Relaxed surfaces of ScTaC2 (R-3m)

Miller indices refer to the conventional cell with roughly a = 3.2 Å, c = 15.8 Å. A slab's termination, or an adsorbate's site, needn't be the most stable one. Unless it was free, the lattice is the bulk crystal's, which may come from another functional.

A (10-14) slab (14 C, 7 Sc and 7 Ta atoms), relaxed in r2SCAN:
28
Lattice="3.1935 0 0 0 6.4539 0 0 0 28.616" pbc="T T F"
C 0 0.015 7.544
Sc 1.597 1.713 7.49
C 0 3.432 7.455
Ta 1.597 4.923 7.657
C 1.597 4.973 9.711
Ta 0 0.112 9.787
C 1.597 1.611 9.803
Sc 0 3.279 9.795
C 0 0.103 11.979
Sc 1.597 4.876 12.038
Ta 1.597 1.653 12.057
C 0 3.195 12.082
Sc 0 0 14.308
C 1.597 1.682 14.256
Ta 0 3.227 14.308
C 1.597 4.772 14.36
C 0 3.259 16.534
Sc 1.597 1.577 16.578
Ta 1.597 4.801 16.559
C 0 6.351 16.637
Sc 0 3.175 18.821
C 1.597 4.843 18.813
Ta 0 6.342 18.829
C 1.597 1.481 18.905
Ta 1.597 1.531 20.96
Sc 1.597 4.741 21.126
C 0 6.439 21.072
C 0 3.022 21.161
